Relaxed surfaces of TiTa2O7 (C2/m)

Miller indices refer to the conventional cell with roughly a = 20.4 Å, b = 3.8 Å, c = 11.9 Å, beta = 120.2°. A slab's termination, or an adsorbate's site, needn't be the most stable one. Unless it was free, the lattice is the bulk crystal's, which may come from another functional.

A (001) slab (21 O, 6 Ta and 3 Ti atoms), relaxed in r2SCAN with the first 8 atoms held:
30
Lattice="3.7717 0 0 -1.8859 10.2128 0 0 0 23.6843" pbc="T T F"
O 0 1.941 11.721
Ta 1.886 6.508 11.72
Ti 0 0 11.842
O 1.886 0 11.842
O 1.886 4.252 11.844
O 0 5.961 11.84
Ta 0 3.704 11.964
O 1.886 8.272 11.963
O 1.886 0.041 7.517
O 1.886 8.236 7.588
O 0 2.035 7.702
O 1.886 4.272 7.66
O 0 5.944 7.669
Ti 1.886 6.524 8.018
Ta 1.886 10.207 8.035
Ta 0 3.844 8.115
O 1.886 6.472 9.793
O 1.886 10.135 9.799
O 0 3.912 9.896
O 1.886 6.301 13.789
O 0 0.078 13.885
O 0 3.74 13.891
Ta 0 0.005 15.649
Ta 1.886 6.369 15.569
Ti 0 3.689 15.666
O 1.886 4.269 16.016
O 0 5.941 16.024
O 1.886 8.178 15.982
O 0 1.977 16.097
O 0 10.172 16.167
